Relaxed crystal structures

Li2Be2SiAs (P4mm), relaxed in r2SCAN+rVV10:
{"group": "P4mm", "cell": {"a": 3.588, "c": 6.5}, "sites": [["Be", "2c", 0.5, 0, 0], ["As", "1a", 0, 0, 0.2199], ["Si", "1b", 0.5, 0.5, 0.7683], ["Li", "1a", 0, 0, 0.6338], ["Li", "1b", 0.5, 0.5, 0.3531]]}

Sc3Be2Si2As (R-3m), relaxed in r2SCAN+rVV10:
{"group": "R-3m", "cell": {"a": 3.809, "c": 30.897}, "sites": [["Sc", "3a", 0, 0, 0], ["Sc", "6c", 0, 0, 0.1178], ["As", "3b", 0, 0, 0.5], ["Be", "6c", 0, 0, 0.3923], ["Si", "6c", 0, 0, 0.7244]]}

Sc3Be3SiAs (R3m), relaxed in r2SCAN+rVV10:
{"group": "R3m", "cell": {"a": 3.903, "c": 28.405}, "sites": [["Sc", "3a", 0, 0, 0], ["Sc", "3a", 0, 0, 0.1217], ["Sc", "3a", 0, 0, 0.8917], ["As", "3a", 0, 0, 0.5089], ["Be", "3a", 0, 0, 0.3836], ["Si", "3a", 0, 0, 0.7277], ["Be", "3a", 0, 0, 0.2862], ["Be", "3a", 0, 0, 0.6115]]}

Li6SiAs (P-6m2), relaxed in r2SCAN+rVV10:
{"group": "P-6m2", "cell": {"a": 4.34, "c": 7.956}, "sites": [["Li", "1a", 0, 0, 0], ["Li", "1b", 0, 0, 0.5], ["As", "1c", "1/3", "2/3", 0], ["Si", "1f", "2/3", "1/3", 0.5], ["Li", "2h", "1/3", "2/3", 0.3253], ["Li", "2i", "2/3", "1/3", 0.1614]]}

Sc3Be2Si2As (P-6m2), relaxed in r2SCAN+rVV10:
{"group": "P-6m2", "cell": {"a": 3.798, "c": 10.523}, "sites": [["Sc", "1a", 0, 0, 0], ["Sc", "2g", 0, 0, 0.3447], ["As", "1d", "1/3", "2/3", 0.5], ["Be", "2h", "1/3", "2/3", 0.1506], ["Si", "2i", "2/3", "1/3", 0.1757]]}

Sc3Be2Si2As (P-6m2), relaxed in r2SCAN+rVV10:
{"group": "P-6m2", "cell": {"a": 3.76, "c": 10.788}, "sites": [["Sc", "1a", 0, 0, 0], ["Sc", "2g", 0, 0, 0.3461], ["As", "1f", "2/3", "1/3", 0.5], ["Be", "2h", "1/3", "2/3", 0.1713], ["Si", "2i", "2/3", "1/3", 0.1682]]}

Li6SiAs (P4/mmm), relaxed in r2SCAN+rVV10:
{"group": "P4/mmm", "cell": {"a": 4.222, "c": 6.474}, "sites": [["As", "1a", 0, 0, 0], ["Si", "1d", 0.5, 0.5, 0.5], ["Li", "1c", 0.5, 0.5, 0], ["Li", "1b", 0, 0, 0.5], ["Li", "4i", 0, 0.5, 0.2424]]}
